Relaxed point defects in GaIn4Te5 (Cm)

Each is one defect in a periodic cell, named by the atoms that it adds and removes. Nearby atoms may have rearranged, and its site needn't be the most stable one. Unless it was free, the lattice is the bulk crystal's, which may come from another functional.

One interstitial In atom (Ga12In49Te60, charge +2, atomic moments summing to 0.7 μB), relaxed in r2SCAN+rVV10:
121
Lattice="0 -12.7808 0 -4.9852 0 17.6464 -15.9895 -6.3904 -8.7698" pbc="T T T"
Te -16.163 -17.028 -6.869
Te -16.149 -8.493 -6.753
Te -16.151 -12.789 -6.737
In -13.53 -17.034 -5.784
In -13.49 -12.828 -5.667
In -13.492 -8.458 -5.686
Ga -17.3 -14.927 -3.107
Ga -17.305 -10.635 -3.094
Ga -17.296 -6.363 -3.117
In -13.53 -17.032 -3.017
In -9.887 -14.903 -3.006
In -6.115 -12.778 -2.993
In -6.119 -8.511 -2.993
In -9.89 -6.393 -3.008
In -6.099 -4.255 -3.018
In -13.531 -12.793 -2.918
In -9.839 -10.646 -2.895
In -13.532 -8.492 -2.936
Te -16.142 -17.035 -1.881
Te -16.179 -12.782 -1.892
Te -16.173 -8.5 -1.888
Te -8.594 -4.258 -1.656
Te -8.582 -12.813 -1.586
Te -4.852 -10.644 -1.602
Te -8.586 -8.48 -1.582
Te -4.853 -6.382 -1.594
Te -4.853 -2.127 -1.593
Te -12.324 -14.935 -1.532
Te -12.331 -10.638 -1.531
Te -12.328 -6.354 -1.54
Te -14.867 -14.916 1.519
Te -14.869 -10.646 1.493
Te -14.872 -6.381 1.51
Te -7.367 -14.904 1.623
Te -11.105 -12.776 1.647
Te -7.378 -10.637 1.606
Te -7.362 -6.374 1.627
Te -3.552 -12.762 1.721
Te -11.105 -8.512 1.652
Te -3.552 -8.503 1.726
Te -11.098 -4.255 1.654
Te -3.533 -4.25 1.725
Te -18.673 -17.038 1.9
Te -18.665 -12.813 1.854
Te -18.664 -8.483 1.857
In -16.043 -17.04 2.986
In -12.419 -14.906 2.987
In -16.043 -12.773 2.952
In -8.613 -12.768 3.027
In -12.427 -10.645 2.983
In -4.917 -10.633 3.018
In -16.04 -8.519 2.958
In -8.613 -8.509 3.033
In -12.427 -6.383 2.987
In -4.899 -6.371 3.039
In -8.614 -4.249 3.043
In -4.897 -2.118 3.023
Ga -1.33 -12.696 3.189
Ga -1.334 -8.582 3.202
Ga -1.331 -4.246 3.222
Ga -19.797 -10.647 5.417
Ga -19.834 -14.96 5.592
Ga -19.833 -6.346 5.591
In -16.036 -17.041 5.749
In -15.971 -12.769 5.718
In -15.975 -8.527 5.722
In -12.408 -14.907 5.77
In -8.619 -12.772 5.805
In -12.403 -10.647 5.77
In -4.915 -10.639 5.783
In -8.62 -8.518 5.812
In -12.412 -6.389 5.772
In -4.893 -6.38 5.805
In -8.621 -4.254 5.821
In -4.9 -2.116 5.788
Te -18.667 -12.763 6.715
Te -18.666 -8.538 6.724
Te -18.665 -17.043 6.853
Te -11.128 -12.776 7.142
Te -3.56 -12.761 7.087
Te -11.131 -8.516 7.147
Te -3.562 -8.524 7.099
Te -11.138 -4.257 7.145
Te -3.564 -4.242 7.111
Te -14.872 -14.905 7.21
Te -14.864 -10.648 7.223
Te -7.37 -10.648 7.214
Te -14.873 -6.391 7.215
Te -7.362 -6.388 7.209
Te -7.363 -2.119 7.207
In -19.833 -10.664 8.923
Te -17.354 -14.893 10.401
Te -9.911 -14.903 10.386
Te -9.882 -10.643 10.446
Te -17.353 -6.389 10.393
Te -9.9 -6.383 10.383
Te -13.579 -12.779 10.494
Te -6.07 -12.756 10.46
Te -13.577 -8.518 10.499
Te -6.072 -8.544 10.465
Te -13.608 -4.257 10.49
Te -6.112 -4.256 10.459
Te -17.22 -10.647 10.619
In -7.43 -2.096 11.748
In -7.405 -10.652 11.827
In -7.426 -6.416 11.75
In -11.104 -4.256 11.844
Ga -3.795 -4.257 11.758
In -14.888 -14.902 11.855
In -11.093 -12.788 11.868
Ga -3.819 -12.771 11.897
In -11.088 -8.495 11.869
Ga -3.819 -8.525 11.895
In -14.891 -6.393 11.853
In -14.701 -10.648 11.983
In -7.477 -6.516 14.507
In -7.478 -2.001 14.504
In -7.395 -10.65 14.599
Te -6.113 -4.257 15.583
Te -6.03 -12.786 15.886
Te -6.029 -8.515 15.889

One interstitial In atom (Ga12In49Te60, charge +1), relaxed in r2SCAN+rVV10:
121
Lattice="0 -12.7808 0 -4.9852 0 17.6464 -15.9895 -6.3904 -8.7698" pbc="T T T"
Te -16.172 -17.032 -6.845
Te -16.166 -12.8 -6.732
Te -16.171 -8.483 -6.73
In -13.533 -17.032 -5.772
In -13.492 -12.813 -5.686
In -13.497 -8.472 -5.689
Ga -17.297 -14.926 -3.088
Ga -17.301 -10.645 -3.079
Ga -17.302 -6.359 -3.087
In -13.532 -17.034 -3.005
In -9.895 -14.899 -3.02
In -6.12 -12.779 -2.99
In -6.118 -8.507 -2.991
In -9.896 -6.392 -3.019
In -6.096 -4.255 -3.02
In -13.53 -12.79 -2.936
In -9.831 -10.645 -2.905
In -13.53 -8.495 -2.94
Te -16.141 -17.035 -1.856
Te -16.166 -12.784 -1.872
Te -16.168 -8.503 -1.878
Te -8.597 -4.254 -1.671
Te -8.587 -12.816 -1.588
Te -4.854 -10.643 -1.598
Te -8.588 -8.474 -1.588
Te -4.848 -6.38 -1.592
Te -4.851 -2.127 -1.593
Te -12.327 -14.926 -1.539
Te -12.326 -10.641 -1.542
Te -12.328 -6.36 -1.539
Te -14.859 -14.914 1.532
Te -14.867 -10.646 1.504
Te -14.865 -6.377 1.526
Te -7.359 -14.911 1.627
Te -7.376 -10.64 1.616
Te -7.357 -6.374 1.628
Te -11.099 -12.776 1.653
Te -3.558 -12.77 1.746
Te -11.1 -8.51 1.652
Te -3.556 -8.511 1.747
Te -11.086 -4.254 1.657
Te -3.538 -4.253 1.74
Te -18.663 -17.041 1.918
Te -18.665 -12.815 1.87
Te -18.662 -8.484 1.865
In -16.033 -17.036 3.001
In -12.408 -14.908 2.997
In -16.038 -12.773 2.965
In -8.608 -12.775 3.033
In -12.42 -10.642 2.987
In -4.923 -10.64 3.042
In -16.037 -8.517 2.965
In -8.61 -8.506 3.036
In -12.412 -6.378 2.995
In -4.904 -2.126 3.049
In -4.903 -6.376 3.053
In -8.605 -4.251 3.052
Ga -1.338 -12.699 3.227
Ga -1.335 -8.582 3.226
Ga -1.333 -4.252 3.24
Ga -19.799 -10.65 5.44
Ga -19.836 -14.954 5.603
Ga -19.831 -6.352 5.605
In -15.978 -12.765 5.727
In -15.979 -8.525 5.728
In -16.033 -17.037 5.76
In -12.405 -14.901 5.776
In -8.617 -12.775 5.807
In -12.405 -10.641 5.768
In -4.919 -10.643 5.806
In -8.619 -8.513 5.811
In -12.407 -6.382 5.774
In -4.9 -6.384 5.817
In -8.614 -4.253 5.825
In -4.902 -2.124 5.812
Te -18.666 -12.767 6.738
Te -18.664 -8.537 6.744
Te -18.664 -17.04 6.864
Te -11.128 -12.766 7.147
Te -3.566 -12.766 7.112
Te -11.131 -8.513 7.148
Te -3.558 -8.523 7.112
Te -3.559 -4.252 7.127
Te -14.869 -14.899 7.218
Te -14.862 -10.644 7.229
Te -7.38 -10.644 7.222
Te -14.869 -6.39 7.22
Te -7.367 -6.389 7.226
Te -11.132 -4.251 7.153
Te -7.366 -2.117 7.225
In -19.875 -10.653 8.944
Te -17.369 -14.895 10.392
Te -9.911 -14.901 10.387
Te -17.369 -6.391 10.394
Te -9.903 -6.382 10.382
Te -13.58 -12.776 10.489
Te -6.061 -12.753 10.475
Te -9.878 -10.643 10.457
Te -13.577 -8.519 10.495
Te -6.062 -8.549 10.467
Te -13.607 -4.258 10.493
Te -6.103 -4.261 10.478
Te -17.21 -10.643 10.594
In -7.429 -6.428 11.745
In -7.431 -2.094 11.746
In -14.898 -14.897 11.843
In -7.4 -10.648 11.839
In -14.899 -6.395 11.845
In -11.098 -4.253 11.846
Ga -3.787 -4.255 11.783
In -11.095 -12.788 11.874
Ga -3.812 -12.773 11.915
In -11.089 -8.493 11.874
Ga -3.818 -8.528 11.913
In -14.707 -10.647 11.98
In -7.484 -6.522 14.496
In -7.486 -1.996 14.496
In -7.393 -10.644 14.611
Te -6.136 -4.257 15.577
Te -6.036 -12.788 15.894
Te -6.035 -8.506 15.9

One interstitial In atom (Ga12In49Te60, charge +3), relaxed in r2SCAN+rVV10:
121
Lattice="0 -12.7808 0 -4.9852 0 17.6464 -15.9895 -6.3904 -8.7698" pbc="T T T"
Te -16.152 -17.043 -6.783
Te -16.136 -12.797 -6.654
Te -16.128 -8.52 -6.661
In -13.518 -17.046 -5.711
In -13.477 -12.848 -5.607
In -13.473 -8.471 -5.61
Ga -17.271 -14.934 -3.018
In -9.874 -14.917 -2.961
In -6.103 -12.778 -2.964
Ga -17.272 -10.655 -3.001
In -6.102 -8.517 -2.955
Ga -17.261 -6.387 -3.022
In -9.868 -6.396 -2.953
In -6.085 -4.258 -2.982
In -13.504 -17.04 -2.941
In -13.504 -12.81 -2.855
In -9.837 -10.655 -2.871
In -13.502 -8.501 -2.858
Te -16.113 -17.051 -1.801
Te -16.141 -12.798 -1.805
Te -16.136 -8.519 -1.8
Te -8.57 -12.815 -1.56
Te -4.836 -10.65 -1.567
Te -8.57 -8.502 -1.552
Te -4.835 -6.386 -1.564
Te -8.568 -4.262 -1.608
Te -4.835 -2.128 -1.57
Te -12.295 -14.944 -1.465
Te -12.304 -10.656 -1.471
Te -12.298 -6.364 -1.472
Te -14.824 -14.922 1.602
Te -14.824 -10.654 1.573
Te -14.828 -6.379 1.58
Te -7.325 -14.906 1.682
Te -11.069 -12.784 1.712
Te -7.335 -10.647 1.663
Te -11.073 -8.52 1.711
Te -7.322 -6.383 1.679
Te -11.064 -4.261 1.718
Te -3.525 -12.777 1.796
Te -3.524 -8.52 1.791
Te -3.505 -4.256 1.799
Te -18.623 -12.818 1.901
Te -18.616 -8.474 1.887
Te -18.633 -17.037 1.95
In -16.013 -12.778 3.023
In -16.006 -8.519 3.013
In -16.013 -17.047 3.052
In -12.375 -14.914 3.061
In -8.577 -12.772 3.082
In -12.381 -10.654 3.055
In -4.886 -10.645 3.09
In -8.577 -8.518 3.076
In -12.384 -6.391 3.052
In -4.864 -6.388 3.098
In -8.574 -4.257 3.087
In -4.868 -2.128 3.102
Ga -1.312 -12.715 3.274
Ga -1.318 -8.594 3.284
Ga -1.314 -4.264 3.313
Ga -19.76 -10.645 5.436
Ga -19.811 -14.958 5.648
Ga -19.813 -6.354 5.632
In -16.026 -17.05 5.815
In -12.378 -14.915 5.847
In -15.958 -12.769 5.792
In -12.371 -10.656 5.844
In -15.959 -8.533 5.781
In -12.386 -6.396 5.84
In -8.589 -12.772 5.867
In -4.877 -10.649 5.858
In -8.589 -8.522 5.859
In -4.859 -6.392 5.867
In -8.586 -4.259 5.871
In -4.862 -2.129 5.869
Te -18.656 -12.747 6.769
Te -18.653 -8.552 6.768
Te -18.658 -17.048 6.903
Te -11.096 -12.786 7.212
Te -3.531 -12.772 7.168
Te -11.095 -8.522 7.204
Te -3.537 -8.529 7.177
Te -11.099 -4.269 7.206
Te -3.537 -4.261 7.19
Te -14.855 -14.915 7.266
Te -14.837 -10.648 7.284
Te -7.341 -10.646 7.268
Te -14.853 -6.402 7.272
Te -7.334 -6.396 7.256
Te -7.338 -2.124 7.26
In -19.869 -10.663 8.959
Te -9.891 -14.904 10.423
Te -9.882 -6.379 10.43
Te -17.349 -14.91 10.455
Te -13.572 -12.787 10.529
Te -6.035 -12.752 10.499
Te -9.859 -10.64 10.48
Te -13.566 -8.519 10.54
Te -6.041 -8.538 10.522
Te -17.344 -6.399 10.462
Te -13.6 -4.262 10.53
Te -6.076 -4.256 10.491
Te -17.25 -10.659 10.659
In -7.401 -6.404 11.782
Ga -3.751 -4.251 11.777
In -7.402 -2.098 11.765
In -14.88 -14.909 11.896
In -11.078 -12.786 11.895
Ga -3.782 -12.775 11.934
In -7.383 -10.654 11.86
In -11.071 -8.498 11.904
Ga -3.78 -8.521 11.946
In -14.875 -6.398 11.904
In -11.094 -4.253 11.878
In -14.71 -10.655 11.997
In -7.46 -6.519 14.541
In -7.467 -1.993 14.524
In -7.385 -10.656 14.632
Te -6.088 -4.251 15.584
Te -6.019 -12.787 15.918
Te -6.025 -8.521 15.921

One interstitial Ga atom (Ga13In48Te60, charge +1), relaxed in r2SCAN+rVV10:
121
Lattice="0 -12.7808 0 -4.9852 0 17.6464 -15.9895 -6.3904 -8.7698" pbc="T T T"
Te -16.161 -17.032 -6.867
Te -16.146 -12.769 -6.804
Te -16.153 -8.505 -6.802
In -13.524 -17.028 -5.788
In -13.494 -12.805 -5.727
In -13.498 -8.473 -5.735
Ga -17.285 -14.906 -3.122
Ga -17.29 -10.624 -3.112
Ga -17.284 -6.364 -3.118
In -13.527 -17.027 -3.023
In -9.888 -14.891 -3.017
In -13.524 -12.779 -2.97
In -6.125 -12.765 -2.985
In -13.527 -8.494 -2.978
In -6.125 -8.51 -2.987
In -9.897 -6.385 -3.016
In -6.109 -4.247 -3.006
In -9.854 -10.641 -2.934
Te -16.143 -17.021 -1.889
Te -16.162 -12.766 -1.906
Te -16.155 -8.495 -1.89
Te -8.608 -4.248 -1.652
Te -12.331 -14.915 -1.551
Te -8.6 -12.795 -1.589
Te -4.862 -10.639 -1.579
Te -8.603 -8.482 -1.596
Te -12.34 -6.358 -1.552
Te -4.862 -6.379 -1.583
Te -4.864 -2.114 -1.582
Te -12.339 -10.633 -1.547
Te -14.872 -10.646 1.537
Te -14.874 -6.382 1.546
Te -14.871 -14.911 1.552
Te -7.37 -14.902 1.625
Te -7.379 -10.635 1.614
Te -7.369 -6.372 1.633
Te -11.1 -12.774 1.655
Te -3.55 -12.764 1.737
Te -11.103 -8.512 1.657
Te -3.551 -8.511 1.738
Te -11.101 -4.25 1.665
Te -3.546 -4.247 1.742
Te -18.669 -12.799 1.923
Te -18.66 -8.485 1.921
Te -18.674 -17.034 1.957
In -16.035 -17.037 3.025
In -12.413 -14.898 3.01
In -16.038 -12.774 3.009
In -8.608 -12.766 3.042
In -12.414 -10.643 3.002
In -4.92 -10.637 3.035
In -16.032 -8.516 3.013
In -8.612 -8.506 3.047
In -12.417 -6.383 3.007
In -4.906 -6.377 3.05
In -4.909 -2.114 3.042
In -8.613 -4.243 3.059
Ga -1.317 -12.711 3.192
Ga -1.315 -8.563 3.186
Ga -1.316 -4.247 3.204
Ga -19.775 -10.639 5.523
Ga -19.817 -14.933 5.66
Ga -19.815 -6.356 5.663
In -16.031 -17.036 5.785
In -12.4 -14.905 5.793
In -15.987 -12.764 5.773
In -8.605 -12.773 5.822
In -12.385 -10.646 5.786
In -4.907 -10.637 5.799
In -15.987 -8.524 5.777
In -8.606 -8.506 5.827
In -12.399 -6.383 5.791
In -4.898 -6.38 5.815
In -8.612 -4.249 5.839
In -4.901 -2.116 5.807
Te -18.659 -12.745 6.834
Te -18.656 -8.54 6.842
Te -18.656 -17.032 6.905
Te -3.543 -12.761 7.095
Te -3.54 -8.517 7.098
Te -3.545 -4.245 7.108
Te -14.859 -14.901 7.244
Te -11.113 -12.776 7.166
Te -14.839 -10.642 7.249
Te -7.359 -10.64 7.233
Te -11.117 -8.511 7.168
Te -14.857 -6.386 7.242
Te -7.353 -6.379 7.243
Te -11.125 -4.254 7.173
Te -7.354 -2.117 7.241
Ga -19.861 -10.651 8.956
Te -17.354 -14.9 10.377
Te -9.894 -14.898 10.409
Te -17.353 -6.378 10.377
Te -9.884 -6.375 10.401
Te -13.575 -12.776 10.488
Te -6.05 -12.751 10.518
Te -17.248 -10.641 10.514
Te -9.869 -10.638 10.454
Te -13.575 -8.506 10.491
Te -6.053 -8.536 10.509
Te -6.091 -4.254 10.51
Te -13.596 -4.249 10.485
In -14.894 -14.898 11.844
In -14.895 -6.379 11.844
In -7.419 -6.41 11.791
In -7.421 -2.098 11.792
In -11.092 -12.779 11.877
In -14.752 -10.641 11.938
In -7.402 -10.641 11.859
In -11.087 -8.491 11.874
In -11.099 -4.249 11.858
Ga -3.794 -4.247 11.857
Ga -3.802 -12.77 11.967
Ga -3.811 -8.515 11.964
In -7.397 -10.639 14.632
In -7.455 -6.496 14.552
In -7.455 -2.018 14.553
Te -6.087 -4.252 15.694
Te -6.032 -12.772 15.928
Te -6.029 -8.514 15.937
